Relaxed structures: Pm-3m Ti3AlN(110) on R-3m RbNdS2(10-14)

3 cells of Ti3AlN(110) on 2 of RbNdS2(10-14), with [001] along [1-210]; the film is strained by +3.8% and +2.1% in the plane and −2.4% along its normal. The learned potential PET-MAD placed the film on the substrate, for up to three pairs of terminations. DFT then relaxed up to 6 Å on each side of the interface, with the rest of the substrate held and the rest of the film rigid, and the same atoms of each slab alone.

The interface (12 Al, 12 N, 12 Nd, 12 Rb, 24 S and 36 Ti atoms), relaxed in r2SCAN+rVV10:
108
Lattice="4.1958 0 0 0 18.0893 0 0 0 43.2" pbc="T T F"
S 0.003 1.717 7.607
Rb 2.103 8.158 7.619
S 0.003 10.762 7.607
Rb 2.103 17.202 7.619
Nd 2.098 3.547 7.918
Nd 2.098 12.592 7.918
S 0.001 5.561 7.969
S 0.001 14.605 7.969
S 2.098 3.72 10.723
S 2.098 12.765 10.723
Rb 0.002 1.155 10.871
Nd 4.195 5.734 10.85
Rb 0.002 10.2 10.871
Nd 4.195 14.779 10.85
S 2.097 7.674 11.047
S 2.097 16.719 11.047
S 0 5.791 13.79
S 0 14.835 13.79
Rb 2.098 3.205 13.995
Nd 2.098 7.728 13.995
Rb 2.098 12.25 13.995
Nd 2.098 16.772 13.995
S 0 0.62 14.201
S 0 9.665 14.201
S 2.098 7.737 16.858
S 2.098 16.782 16.858
Nd 0 0.629 17.064
Rb 0 5.152 17.064
Nd 0 9.674 17.064
Rb 0 14.196 17.064
S 2.098 2.567 17.269
S 2.098 11.611 17.269
S 0.001 0.677 19.873
S 0.001 9.718 19.889
Nd 2.099 2.631 20.133
Nd 2.099 11.681 20.116
Rb 2.098 7.091 20.199
Rb 2.099 16.146 20.169
S 0.001 13.59 20.414
S 0.001 4.535 20.46
Rb 0.002 9.006 22.941
Rb 0.002 18.01 22.882
S 2.1 2.388 23.005
S 2.099 11.496 22.984
Nd 0.002 4.395 23.422
Nd 0.002 13.49 23.362
S 2.1 6.536 23.68
S 2.1 15.611 23.653
Ti 2.1 2.325 25.431
Ti 2.1 11.456 25.396
Ti 2.1 8.184 25.655
Ti 2.1 17.212 25.672
Ti 2.1 5.213 25.771
Ti 2.1 14.343 25.783
Al 0.002 3.748 26.746
N 2.1 0.775 26.808
Al 0.002 9.773 26.758
Ti 0.002 12.777 26.947
Ti 0.002 0.734 26.958
N 2.1 6.794 26.984
N 2.099 12.767 26.968
Al 0.002 15.818 26.977
Ti 0.002 6.715 27.138
Ti 2.1 2.311 28.25
Ti 2.1 11.204 28.272
Ti 2.1 8.253 28.446
Ti 2.1 14.265 28.45
Ti 2.099 17.364 28.374
Ti 2.1 5.316 28.454
Al 0.001 0.77 29.728
N 2.1 3.735 29.756
Ti 0.003 3.819 29.811
Al 0.002 6.788 29.814
Ti 0.003 9.758 29.771
N 2.101 9.813 29.785
Al 0.001 12.787 29.762
N 2.1 15.842 29.79
Ti 0.003 15.821 29.856
Ti 2.1 2.26 31.196
Ti 2.099 5.28 31.197
Ti 2.1 8.29 31.196
Ti 2.099 11.31 31.197
Ti 2.1 14.32 31.196
Ti 2.099 17.339 31.197
N 2.095 0.757 32.617
Ti 4.191 0.75 32.577
Al 0 3.771 32.624
N 2.095 6.787 32.617
Ti 4.191 6.78 32.577
Al 0 9.801 32.624
N 2.095 12.816 32.617
Ti 4.191 12.81 32.577
Al 0 15.831 32.624
Ti 2.094 2.193 34.13
Ti 2.094 5.342 34.123
Ti 2.094 8.223 34.13
Ti 2.094 11.372 34.123
Ti 2.094 14.253 34.13
Ti 2.094 17.402 34.123
N 2.107 3.769 35.322
N 2.107 9.799 35.322
N 2.107 15.829 35.322
Al 4.195 0.757 35.362
Al 4.195 6.787 35.362
Al 4.195 12.816 35.362
Ti 4.191 3.767 35.474
Ti 4.191 9.797 35.474
Ti 4.191 15.826 35.474

The strained slab of Pm-3m Ti3AlN(110) alone (12 Al, 12 N and 36 Ti atoms), relaxed in r2SCAN+rVV10:
60
Lattice="4.1958 0 0 0 18.0893 0 0 0 23.04" pbc="T T F"
Ti 2.103 2.332 6.667
Ti 2.103 5.31 6.665
Ti 2.103 8.361 6.667
Ti 2.103 11.34 6.665
Ti 2.103 14.391 6.667
Ti 2.103 17.369 6.665
Al 0.005 3.82 7.822
Al 0.005 9.85 7.822
Al 0.005 15.88 7.822
N 2.103 0.805 7.883
N 2.103 6.835 7.883
N 2.103 12.865 7.883
Ti 0.005 0.806 8.031
Ti 0.005 6.835 8.031
Ti 0.005 12.865 8.031
Ti 2.103 2.312 9.339
Ti 2.103 5.326 9.337
Ti 2.103 8.341 9.339
Ti 2.103 11.356 9.337
Ti 2.103 14.371 9.339
Ti 2.103 17.386 9.337
Al 0.005 0.804 10.745
Al 0.005 6.834 10.745
Al 0.005 12.864 10.745
Ti 0.006 3.818 10.791
N 2.104 3.819 10.753
Ti 0.006 9.848 10.791
N 2.104 9.849 10.753
Ti 0.006 15.878 10.791
N 2.104 15.879 10.753
Ti 2.103 2.308 12.169
Ti 2.103 5.328 12.17
Ti 2.103 8.338 12.169
Ti 2.103 11.358 12.17
Ti 2.103 14.368 12.169
Ti 2.103 17.388 12.17
N 2.099 0.805 13.591
Ti 4.195 0.798 13.55
Al 0.004 3.82 13.597
N 2.099 6.835 13.591
Ti 4.195 6.828 13.55
Al 0.004 9.85 13.597
N 2.099 12.865 13.591
Ti 4.195 12.858 13.55
Al 0.004 15.879 13.597
Ti 2.097 2.242 15.103
Ti 2.098 5.391 15.096
Ti 2.097 8.271 15.103
Ti 2.098 11.42 15.096
Ti 2.097 14.301 15.103
Ti 2.098 17.45 15.096
Al 0.003 0.805 16.335
N 2.111 3.817 16.295
Al 0.003 6.835 16.335
N 2.111 9.847 16.295
Al 0.003 12.865 16.335
N 2.111 15.877 16.295
Ti 4.195 3.815 16.447
Ti 4.195 9.845 16.447
Ti 4.195 15.875 16.447

The interface (12 Al, 12 N, 12 Nd, 12 Rb, 24 S and 36 Ti atoms), relaxed in r2SCAN+rVV10:
108
Lattice="4.1958 0 0 0 18.0893 0 0 0 40.96" pbc="T T F"
S 0.003 1.717 6.516
Rb 2.103 8.158 6.528
S 0.003 10.762 6.516
Rb 2.103 17.202 6.528
Nd 2.098 3.547 6.827
Nd 2.098 12.592 6.827
S 0.001 5.561 6.878
S 0.001 14.605 6.878
S 2.098 3.72 9.632
S 2.098 12.765 9.632
Rb 0.002 1.155 9.78
Nd 4.195 5.734 9.759
Rb 0.002 10.2 9.78
Nd 4.195 14.779 9.759
S 2.097 7.674 9.956
S 2.097 16.719 9.956
S 0 5.791 12.699
S 0 14.835 12.699
Rb 2.098 3.205 12.904
Nd 2.098 7.728 12.904
Rb 2.098 12.25 12.904
Nd 2.098 16.772 12.904
S 0 0.62 13.11
S 0 9.665 13.11
S 2.098 7.737 15.767
S 2.098 16.782 15.767
Nd 0 0.629 15.973
Rb 0 5.152 15.973
Nd 0 9.674 15.973
Rb 0 14.196 15.973
S 2.098 2.567 16.178
S 2.098 11.611 16.178
S 0 0.695 18.828
S 0 9.702 18.78
Nd 2.098 11.669 19.044
Rb 2.098 16.124 18.984
Nd 2.098 2.65 19.053
Rb 2.098 7.098 19.093
S 0 13.529 19.323
S 0.001 4.556 19.422
Rb 0 9.063 21.823
S 2.099 2.577 21.929
S 2.098 11.457 22.003
Rb 0.001 18.03 22.002
S 2.099 15.364 22.06
Nd 0 13.484 22.338
Nd 0.001 4.464 22.431
S 2.099 6.675 22.552
Ti 2.099 2.625 24.363
Al 2.098 11.859 24.434
Ti 2.099 15.015 24.401
N 0.002 2.696 24.553
Al 2.099 5.568 24.635
Ti 2.096 8.391 24.589
N 0.007 8.695 24.628
N 0.001 14.848 24.558
Al 2.099 17.828 24.741
Ti 4.193 10.305 25.763
Ti 0 13.242 25.805
Ti 0.001 1.152 25.875
Ti 0.001 4.227 25.875
Ti 0.001 16.368 25.888
Ti 0 7.196 26.023
Al 2.099 2.693 27.339
N 0 11.751 27.298
Ti 2.098 11.762 27.273
Al 2.099 14.762 27.335
N 0.002 5.654 27.374
Ti 2.099 5.779 27.351
Al 2.1 8.725 27.354
N 0.001 17.792 27.385
Ti 2.099 17.76 27.435
Ti 0.001 10.205 28.699
Ti 0.001 13.255 28.725
Ti 0.001 1.188 28.79
Ti 0.001 4.176 28.752
Ti 0.001 7.173 28.826
Ti 0.001 16.258 28.788
N 0.002 2.692 30.185
Ti 2.098 2.69 30.169
Al 2.099 5.708 30.183
N 0.002 8.722 30.185
Ti 2.098 8.72 30.169
Al 2.099 11.738 30.183
Ti 2.098 14.749 30.169
N 0.002 14.752 30.185
Al 2.099 17.768 30.183
Ti 0.002 1.192 31.592
Ti 0 4.198 31.588
Ti 0.002 7.222 31.592
Ti 0 10.228 31.588
Ti 0.002 13.252 31.592
Ti 0 16.258 31.588
Ti 2.093 5.707 33.015
N 4.19 5.712 32.951
Ti 2.093 11.736 33.015
N 4.19 11.742 32.951
Ti 2.093 17.766 33.015
N 4.19 17.772 32.951
Al 2.096 2.693 33.129
Al 2.096 8.723 33.129
Al 2.096 14.753 33.129
Ti 0.001 4.291 34.347
Ti 0.001 10.321 34.347
Ti 0.001 16.351 34.347
Ti 4.193 1.094 34.359
Ti 4.193 7.123 34.359
Ti 4.193 13.153 34.359

The strained slab of Pm-3m Ti3AlN(110) alone (12 Al, 12 N and 36 Ti atoms), relaxed in r2SCAN+rVV10:
60
Lattice="4.1958 0 0 0 18.0893 0 0 0 23.04" pbc="T T F"
Ti 2.096 2.734 6.547
Ti 2.094 8.765 6.547
Ti 2.099 14.795 6.547
N 0.009 2.737 6.687
Al 2.1 5.754 6.713
N 0.014 8.767 6.687
Al 2.1 11.784 6.713
N 0.004 14.796 6.687
Al 2.1 17.814 6.713
Ti 0.001 1.164 7.932
Ti 0.001 4.311 7.927
Ti 0 7.194 7.932
Ti 0 10.341 7.928
Ti 0.002 13.224 7.932
Ti 0.002 16.37 7.927
Al 2.101 2.735 9.393
N 0.001 5.751 9.443
Al 2.102 8.765 9.393
N 0.002 11.781 9.443
Al 2.101 14.795 9.393
N 0.002 17.81 9.443
Ti 2.099 5.748 9.479
Ti 2.1 11.777 9.479
Ti 2.1 17.805 9.479
Ti 0.003 1.218 10.873
Ti 0.003 4.243 10.864
Ti 0.003 7.249 10.872
Ti 0.003 10.273 10.864
Ti 0.003 13.279 10.872
Ti 0.003 16.302 10.863
N 0.003 2.736 12.273
Ti 2.1 2.734 12.258
Al 2.101 5.752 12.272
N 0.003 8.766 12.273
Ti 2.1 8.764 12.258
Al 2.101 11.782 12.272
N 0.003 14.796 12.273
Ti 2.1 14.793 12.258
Al 2.101 17.812 12.272
Ti 0.004 1.236 13.681
Ti 0.002 4.242 13.677
Ti 0.004 7.266 13.681
Ti 0.002 10.272 13.677
Ti 0.004 13.296 13.681
Ti 0.002 16.302 13.677
N 4.191 5.756 15.04
N 4.191 11.786 15.04
N 4.191 17.816 15.04
Ti 2.094 5.75 15.103
Ti 2.094 11.78 15.103
Ti 2.094 17.81 15.103
Al 2.098 2.737 15.217
Al 2.098 8.767 15.217
Al 2.098 14.797 15.217
Ti 4.195 1.138 16.447
Ti 0.003 4.335 16.435
Ti 4.195 7.167 16.447
Ti 0.003 10.365 16.435
Ti 4.195 13.197 16.447
Ti 0.003 16.395 16.435

The interface (12 Al, 12 N, 12 Nd, 12 Rb, 24 S and 36 Ti atoms), relaxed in r2SCAN+rVV10:
108
Lattice="4.1958 0 0 0 18.0893 0 0 0 43.2" pbc="T T F"
S 0.003 1.717 7.198
Rb 2.103 8.158 7.209
S 0.003 10.762 7.198
Rb 2.103 17.202 7.209
Nd 2.098 3.547 7.509
Nd 2.098 12.592 7.509
S 0.001 5.561 7.559
S 0.001 14.605 7.559
S 2.098 3.72 10.313
S 2.098 12.765 10.313
Nd 4.195 5.734 10.441
Nd 4.195 14.779 10.441
Rb 0.002 1.155 10.461
Rb 0.002 10.2 10.461
S 2.097 7.674 10.637
S 2.097 16.719 10.637
S 0 5.791 13.38
S 0 14.835 13.38
Rb 2.098 3.205 13.586
Nd 2.098 7.728 13.586
Rb 2.098 12.25 13.586
Nd 2.098 16.772 13.586
S 0 0.62 13.791
S 0 9.665 13.791
S 2.098 7.737 16.449
S 2.098 16.782 16.449
Nd 0 0.629 16.654
Rb 0 5.152 16.654
Nd 0 9.674 16.654
Rb 0 14.196 16.654
S 2.098 2.567 16.86
S 2.098 11.611 16.86
S 0.001 9.714 19.48
S 0.001 0.715 19.586
Nd 2.099 11.65 19.666
Nd 2.099 2.668 19.802
Rb 2.099 7.131 19.769
Rb 2.099 16.201 19.75
S 0.001 13.604 19.858
S 0.001 4.579 20.127
S 2.099 11.639 22.497
Rb 0.002 9.243 22.639
Nd 0.001 13.475 22.66
S 2.099 2.757 22.761
Rb 0.002 18.032 22.926
S 2.099 15.375 22.972
Nd 0.002 4.802 23.108
S 2.099 6.757 23.09
Ti 2.099 2.43 25.172
Ti 2.099 14.483 25.238
Ti 2.099 7.985 25.295
N 2.099 9.742 26.224
Al 0.001 1.018 26.444
N 2.099 3.894 26.385
Ti 0.001 9.742 26.437
Al 0.001 13.029 26.372
N 2.099 15.973 26.391
Ti 0.001 3.93 26.46
Al 0.001 6.881 26.51
Ti 0.001 15.932 26.508
Ti 2.1 11.392 27.54
Ti 2.099 17.539 27.612
Ti 2.099 5.432 27.677
Ti 2.099 8.378 27.948
Ti 2.099 2.403 27.97
Ti 2.099 14.431 27.954
N 2.099 0.69 29.225
Al 0.001 3.769 29.239
N 2.099 6.727 29.242
Al 0.001 9.786 29.203
N 2.099 12.711 29.183
Ti 0.002 12.773 29.229
Al 0.001 15.811 29.247
Ti 0.002 0.768 29.262
Ti 0.001 6.765 29.301
Ti 2.098 2.152 30.667
Ti 2.1 5.167 30.661
Ti 2.098 8.182 30.667
Ti 2.1 11.197 30.661
Ti 2.098 14.212 30.667
Ti 2.1 17.227 30.661
Ti 4.194 3.71 32.043
Ti 4.194 9.739 32.043
Ti 4.194 15.769 32.043
Al 4.195 0.735 32.077
N 2.097 3.678 32.09
Al 4.195 6.765 32.077
N 2.097 9.708 32.09
Al 4.195 12.794 32.077
N 2.097 15.738 32.09
Ti 2.098 5.333 33.375
Ti 2.098 11.363 33.375
Ti 2.098 17.392 33.375
Ti 2.098 2.366 33.7
Ti 2.098 8.396 33.7
Ti 2.098 14.425 33.7
Al 0.002 3.885 34.834
Al 0.002 9.915 34.834
Al 0.002 15.944 34.834
Ti 4.193 0.799 34.866
Ti 4.193 6.829 34.866
Ti 4.193 12.859 34.866
N 2.095 0.771 34.979
N 2.095 6.801 34.979
N 2.095 12.831 34.979
Ti 2.1 5.182 35.964
Ti 2.1 11.212 35.964
Ti 2.1 17.241 35.964

The strained slab of Pm-3m Ti3AlN(110) alone (12 Al, 12 N and 36 Ti atoms), relaxed in r2SCAN+rVV10:
60
Lattice="4.1958 0 0 0 18.0893 0 0 0 24" pbc="T T F"
Ti 2.1 2.304 6.655
Ti 2.1 8.334 6.655
Ti 2.1 14.364 6.655
N 2.1 3.915 7.638
N 2.1 9.945 7.638
N 2.1 15.975 7.638
Al 0.002 1.007 7.809
Ti 0.002 3.916 7.794
Al 0.003 7.038 7.809
Ti 0.002 9.947 7.794
Al 0.002 13.067 7.809
Ti 0.002 15.976 7.794
Ti 2.101 5.481 8.938
Ti 2.1 11.511 8.939
Ti 2.101 17.541 8.939
Ti 2.1 2.434 9.277
Ti 2.1 8.464 9.276
Ti 2.1 14.494 9.276
N 2.1 0.74 10.552
Ti 0.003 0.786 10.608
Al 0.003 3.82 10.556
Ti 0.003 6.815 10.608
N 2.101 6.77 10.551
Al 0.003 9.85 10.555
Ti 0.002 12.845 10.608
N 2.1 12.799 10.551
Al 0.003 15.879 10.555
Ti 2.1 2.211 12.002
Ti 2.102 5.226 11.996
Ti 2.1 8.241 12.002
Ti 2.102 11.256 11.996
Ti 2.1 14.271 12.002
Ti 2.102 17.286 11.996
Al 0.001 0.794 13.412
N 2.099 3.737 13.425
Ti 0 3.769 13.378
Al 0.001 6.824 13.412
Ti 0 9.798 13.378
N 2.099 9.767 13.425
Al 0.001 12.853 13.412
Ti 0 15.828 13.378
N 2.099 15.797 13.425
Ti 2.1 5.392 14.71
Ti 2.1 11.422 14.71
Ti 2.1 17.451 14.71
Ti 2.1 2.425 15.035
Ti 2.1 8.454 15.035
Ti 2.1 14.484 15.035
Ti 4.195 0.858 16.201
Al 0.004 3.944 16.168
Ti 4.195 6.888 16.201
Al 0.004 9.973 16.168
Ti 4.195 12.918 16.201
Al 0.004 16.003 16.168
N 2.097 0.83 16.314
N 2.097 6.86 16.314
N 2.097 12.89 16.314
Ti 2.102 5.241 17.299
Ti 2.102 11.271 17.299
Ti 2.102 17.3 17.299
